Relaxed point defects in InAlN2 (Pna21)

Each is one defect in a periodic cell, named by the atoms that it adds and removes. Nearby atoms may have rearranged, and its site needn't be the most stable one. Unless it was free, the lattice is the bulk crystal's, which may come from another functional.

Cd in place of one In atom (Al16CdIn15N32, atomic moments summing to 0.7 μB), loosely relaxed in HSE06:
64
Lattice="-5.714 -6.6458 5.3594 5.714 -6.6458 5.3594 -5.714 6.6458 5.3594" pbc="T T T"
N -2.269 2.36 2.169
In -0.526 -0.804 2.657
N -0.336 -3.999 4.569
N -3.198 0.694 4.571
N -3.433 -2.338 4.845
N -0.585 -0.965 4.842
In 0.511 -5.815 5.342
In -2.354 2.517 5.34
Cd -5.165 -5.915 5.399
In 3.346 -4.163 5.372
In -2.338 -4.145 5.352
Al 0.433 -2.48 5.364
Al -5.228 -2.433 5.4
Al -2.407 -0.824 5.365
In -5.188 0.826 5.352
Al -5.292 4.16 5.356
N -2.523 -7.322 7.249
N 3.189 -7.328 7.247
N 0.341 -2.627 7.248
N -2.518 -0.676 7.247
N -5.375 4.024 7.246
N -5.37 -2.62 7.261
N 0.592 -5.666 7.518
N -2.263 -4.285 7.529
N -5.125 0.981 7.523
N -7.978 2.368 7.511
N -2.273 2.363 7.519
N -5.127 -5.65 7.618
In -3.384 -9.133 8.024
In 2.338 -9.14 8.027
In -0.526 -7.456 8.011
Al 2.418 -5.807 8.043
Al -0.434 -4.15 8.04
In -3.37 -2.49 8.032
In -6.243 -0.808 8.039
In -0.52 -0.809 8.035
Al -3.295 0.842 8.04
Al -6.154 2.503 8.041
Al -3.3 -5.797 8.053
Al -6.151 -4.146 8.058
N -0.391 -10.517 9.866
N -3.185 -5.957 9.942
N -6.075 -3.995 9.945
N -0.338 -4.028 9.929
N -8.858 0.714 9.899
N -3.203 0.691 9.928
N -3.441 -9.002 10.202
N -0.594 -7.631 10.19
N -3.467 -2.354 10.2
N -9.173 -2.334 10.203
N -6.308 -0.965 10.207
N -0.652 -1.038 10.168
Al -2.421 -7.484 10.727
In -5.191 -5.815 10.681
In -2.335 -4.135 10.704
Al -5.285 -2.479 10.716
Al -8.143 -0.814 10.716
Al -2.432 -0.844 10.716
N -2.516 -7.327 12.607
N -5.369 -2.612 12.6
N -5.121 -5.661 12.873
Al -6.15 -4.149 13.322
In -3.385 -9.13 13.39
Al -3.289 -5.794 13.399

Cd in place of one In atom (Al16CdIn15N32, charge -1), relaxed in HSE06:
64
Lattice="-5.714 -6.6458 5.3594 5.714 -6.6458 5.3594 -5.714 6.6458 5.3594" pbc="T T T"
N -2.263 2.354 2.173
In -0.517 -0.806 2.648
N -0.339 -4.004 4.578
N -3.195 0.687 4.573
N -0.6 -0.975 4.841
N -3.453 -2.35 4.854
In 3.406 -4.151 5.35
Cd -5.192 -5.823 5.369
In 0.515 -5.82 5.35
In -2.354 -4.162 5.351
Al -5.29 -2.49 5.364
Al 0.431 -2.479 5.369
Al -2.419 -0.839 5.366
In -5.187 0.819 5.361
In -2.344 2.505 5.353
Al -5.291 4.168 5.36
N -2.513 -7.336 7.261
N 3.187 -7.338 7.25
N -5.38 -2.628 7.26
N 0.338 -2.626 7.256
N -2.519 -0.685 7.252
N -5.37 4.011 7.254
N 0.596 -5.674 7.526
N -2.256 -4.292 7.534
N -5.123 0.972 7.537
N -2.268 2.35 7.521
N -7.973 2.364 7.515
N -5.114 -5.672 7.638
In -3.378 -9.148 8.039
In 2.332 -9.148 8.038
In -0.52 -7.469 8.04
Al 2.426 -5.809 8.043
Al -0.428 -4.155 8.048
In -3.378 -2.501 8.027
In -6.246 -0.82 8.045
Al -3.291 0.837 8.049
Al -3.295 -5.808 8.058
Al -6.142 -4.167 8.057
In -0.518 -0.803 8.058
Al -6.15 2.493 8.052
N -0.372 -10.589 9.9
N -3.173 -5.95 9.949
N -6.071 -3.999 9.949
N -0.322 -4.028 9.935
N -8.831 0.688 9.898
N -3.204 0.69 9.935
N -3.453 -8.995 10.212
N -0.587 -7.6 10.216
N -9.168 -2.35 10.206
N -3.469 -2.358 10.201
N -6.304 -0.975 10.217
N -0.645 -1.041 10.187
Al -2.417 -7.482 10.727
In -5.191 -5.825 10.676
In -2.322 -4.129 10.705
Al -5.285 -2.486 10.73
Al -8.145 -0.822 10.723
Al -2.426 -0.846 10.716
N -2.518 -7.338 12.608
N -5.372 -2.627 12.611
N -5.115 -5.669 12.858
In -3.381 -9.146 13.388
Al -3.287 -5.804 13.408
Al -6.145 -4.156 13.41

Cd in place of one In atom (Al16CdIn15N32, charge +1, atomic moments summing to 1.4 μB), loosely relaxed in HSE06:
64
Lattice="-5.714 -6.6458 5.3594 5.714 -6.6458 5.3594 -5.714 6.6458 5.3594" pbc="T T T"
N -2.258 2.354 2.175
In -0.523 -0.822 2.686
N -0.348 -4.014 4.575
N -3.201 0.692 4.58
N -3.44 -2.35 4.847
N -0.593 -0.974 4.859
Cd -5.195 -5.802 5.444
In 0.521 -5.815 5.358
In 3.37 -4.158 5.376
In -2.328 -4.116 5.374
Al -5.245 -2.46 5.391
Al 0.432 -2.487 5.37
Al -2.419 -0.83 5.371
In -5.188 0.821 5.355
In -2.336 2.498 5.354
Al -5.247 4.131 5.396
N -2.524 -7.333 7.261
N 3.197 -7.331 7.258
N -5.372 -2.636 7.26
N 0.342 -2.631 7.254
N -2.524 -0.689 7.257
N -5.372 4.013 7.266
N 0.598 -5.668 7.531
N -2.263 -4.297 7.531
N -5.12 0.969 7.524
N -7.977 2.361 7.529
N -2.267 2.355 7.528
N -5.124 -5.682 7.62
In -3.377 -9.148 8.041
In 2.333 -9.141 8.031
In -0.522 -7.455 8.02
Al -0.434 -4.154 8.04
In -3.375 -2.504 8.034
In -6.235 -0.82 8.028
In -0.518 -0.809 7.981
Al -3.292 0.838 8.045
Al -6.148 2.484 8.045
Al -3.29 -5.811 8.067
Al 2.426 -5.806 8.052
Al -6.147 -4.158 8.067
N -0.36 -10.576 9.876
N -0.352 -4 9.934
N -8.851 0.69 9.884
N -3.194 0.695 9.936
N -3.18 -5.959 9.953
N -6.063 -3.994 9.951
N -3.442 -9.016 10.211
N -0.596 -7.629 10.194
N -9.164 -2.354 10.207
N -3.456 -2.35 10.202
N -0.643 -1.069 10.151
N -6.318 -0.947 10.2
Al -2.424 -7.492 10.73
In -5.192 -5.82 10.672
In -2.345 -4.142 10.715
Al -5.29 -2.473 10.725
Al -8.14 -0.863 10.747
Al -2.465 -0.833 10.743
N -2.515 -7.346 12.611
N -5.37 -2.613 12.604
N -5.122 -5.671 12.873
Al -6.147 -4.148 13.348
In -3.38 -9.153 13.388
Al -3.292 -5.806 13.351

Cd in place of one In atom (Al16CdIn15N32, charge +3), loosely relaxed in HSE06:
64
Lattice="-5.714 -6.6458 5.3594 5.714 -6.6458 5.3594 -5.714 6.6458 5.3594" pbc="T T T"
N -2.262 2.371 2.187
In -0.561 -0.905 2.753
N -4.04 -4.871 4.242
N -0.368 -4.044 4.593
N -3.197 0.724 4.59
N -3.381 -2.202 4.823
N -0.595 -1.005 4.877
In 0.472 -5.852 5.384
In -2.318 -3.948 5.427
Al 0.413 -2.497 5.398
Al -5.111 -2.407 5.423
Al -2.39 -0.758 5.403
In -5.188 0.787 5.377
In -2.341 2.46 5.388
Al -5.307 4.095 5.377
In 3.088 -4.18 5.48
Cd -5.362 -6.188 5.716
N 3.226 -7.298 7.234
N -5.355 -2.662 7.244
N -2.506 -7.343 7.278
N 0.355 -2.672 7.266
N -2.532 -0.678 7.277
N -5.382 3.983 7.268
N 0.601 -5.7 7.539
N -2.26 -4.294 7.534
N -5.129 0.956 7.546
N -8.01 2.375 7.542
N -2.247 2.369 7.601
N -5.115 -5.695 7.75
In 2.359 -9.079 8.007
In -6.238 -0.831 8.012
In -0.525 -0.842 7.983
In -3.414 -9.162 8.076
In -0.495 -7.469 8.102
Al -3.259 -5.805 8.088
Al 2.426 -5.817 8.069
Al -0.42 -4.183 8.064
Al -6.148 -4.146 8.079
In -3.365 -2.487 8.071
Al -3.298 0.832 8.062
Al -6.171 2.458 8.057
N 0.59 -10.817 9.614
N -0.325 -4.077 9.947
N -3.203 0.682 9.95
N -3.123 -5.974 9.961
N -6.089 -3.976 9.955
N -0.647 -1.111 10.116
N -3.456 -8.997 10.234
N -0.591 -7.72 10.245
N -3.454 -2.363 10.22
N -9.178 -2.344 10.238
N -6.301 -0.981 10.187
In -5.184 -5.847 10.521
In -2.314 -4.135 10.7
Al -5.249 -2.502 10.726
Al -2.423 -0.864 10.716
Al -2.411 -7.495 10.779
Al -7.947 -1.197 10.92
N -5.37 -2.612 12.616
N -2.547 -7.299 12.694
N -5.201 -5.739 12.651
Al -3.437 -5.723 13.158
Al -6.103 -4.223 13.173
In -3.398 -9.122 13.434

Cd in place of one In atom (Al16CdIn15N32, charge +2, atomic moments summing to 0.7 μB), loosely relaxed in HSE06:
64
Lattice="-5.714 -6.6458 5.3594 5.714 -6.6458 5.3594 -5.714 6.6458 5.3594" pbc="T T T"
N -2.249 2.368 2.169
In -0.562 -0.892 2.735
N -4.056 -4.925 4.292
N -0.385 -4.045 4.588
N -3.185 0.73 4.588
N -3.392 -2.196 4.835
N -0.587 -1.006 4.868
In 0.489 -5.834 5.384
In 3.216 -4.19 5.432
In -2.371 -3.991 5.391
Al -5.139 -2.47 5.39
Al 0.408 -2.511 5.399
Al -2.384 -0.765 5.399
In -5.184 0.771 5.37
In -2.328 2.464 5.407
Al -5.305 4.096 5.374
Cd -5.32 -6.153 5.667
N 3.208 -7.314 7.238
N -5.361 -2.659 7.241
N -2.51 -7.34 7.274
N 0.349 -2.665 7.27
N -2.522 -0.671 7.274
N -5.37 3.987 7.269
N 0.604 -5.697 7.542
N -2.257 -4.296 7.522
N -5.118 0.956 7.544
N -7.99 2.381 7.514
N -2.238 2.38 7.624
N -5.119 -5.706 7.75
In 2.342 -9.108 8.032
In -6.242 -0.829 8.004
In -0.517 -0.826 8.002
Al -6.167 2.461 8.047
In -3.411 -9.152 8.091
In -0.497 -7.471 8.095
Al -3.265 -5.801 8.082
Al 2.434 -5.812 8.06
Al -6.14 -4.154 8.074
Al -0.424 -4.181 8.062
In -3.364 -2.488 8.051
Al -3.288 0.835 8.066
N 0.474 -10.81 9.679
N -0.316 -4.085 9.946
N -6.092 -3.97 9.948
N -3.12 -5.973 9.952
N -3.199 0.678 9.953
N -0.652 -1.121 10.131
N -0.601 -7.726 10.245
N -9.175 -2.354 10.229
N -3.461 -2.365 10.203
N -6.306 -0.963 10.183
N -3.443 -9.017 10.255
In -5.181 -5.842 10.523
In -2.31 -4.134 10.697
Al -5.256 -2.493 10.719
Al -2.424 -0.874 10.718
Al -2.42 -7.487 10.789
Al -7.965 -1.177 10.905
N -5.374 -2.603 12.596
N -2.565 -7.277 12.71
N -5.204 -5.721 12.651
Al -3.454 -5.68 13.237
Al -6.08 -4.203 13.251
In -3.392 -9.135 13.411
